Relaxed surfaces of BaGdO3 (R-3c)

Miller indices refer to the conventional cell with roughly a = 6.3 Å, c = 15.1 Å. A slab's termination, or an adsorbate's site, needn't be the most stable one. Unless it was free, the lattice is the bulk crystal's, which may come from another functional.

A (11-26) slab (12 Ba, 12 Gd and 36 O atoms, net moment 76 μB), relaxed in r2SCAN with the first 22 atoms held:
60
Lattice="8.7477 0 0 4.3214 9.827 0 0 0 27.478" pbc="T T F"
Ba 6.718 8.936 11.793
Ba 11.092 8.936 11.793
O 9.216 4.151 12.043
O 2.397 1.685 12.641
O 8.647 7.23 12.641
Gd 4.584 2.065 12.766
Gd 8.958 2.065 12.766
O 6.771 2.444 12.891
O 4.842 6.727 12.891
O 13.021 9.805 13.489
Ba 2.397 5.02 13.739
Ba 6.771 5.02 13.739
O 4.894 0.234 13.989
O 4.326 3.313 14.587
O 11.145 7.596 14.587
Gd 4.584 7.975 14.712
Gd 8.958 7.975 14.712
O 9.268 2.81 14.837
O 6.771 8.355 14.837
O 8.7 5.889 15.435
Ba 2.449 1.103 15.685
Ba 6.823 1.103 15.685
O 5.036 4.027 8.042
Ba 6.735 6.497 8.2
O 4.251 4.954 8.537
O 6.782 0.438 8.565
O 2.41 0.727 8.563
Gd 4.575 0.025 8.871
Gd 0.242 0.063 8.857
O 8.475 4.651 8.967
O 8.469 7.832 9.44
O 4.983 7.978 9.762
Ba 6.733 2.857 10.035
Ba 2.248 2.987 9.988
O 6.72 5.51 10.494
O 8.869 1.292 10.581
O 4.767 0.758 10.845
Gd 8.973 6.046 10.811
Gd 4.511 6.008 10.888
O 11.13 6.353 11.046
O 4.303 3.815 11.394
O 4.865 6.225 16.084
O 6.786 3.687 16.432
Gd 4.657 4.032 16.59
O 4.401 9.282 16.633
Gd 8.943 3.994 16.667
O 9.046 8.748 16.897
O 2.448 4.53 16.984
Ba 11.183 7.183 17.443
Ba 6.92 7.053 17.49
O 4.184 2.062 17.716
O 9.446 2.208 18.038
O 9.441 5.389 18.511
Gd 0.271 0.188 18.607
Gd 4.605 0.15 18.621
O 4.917 5.086 18.941
O 6.757 9.313 18.915
O 11.133 9.602 18.913
Ba 2.433 3.543 19.279
O 4.131 6.012 19.436
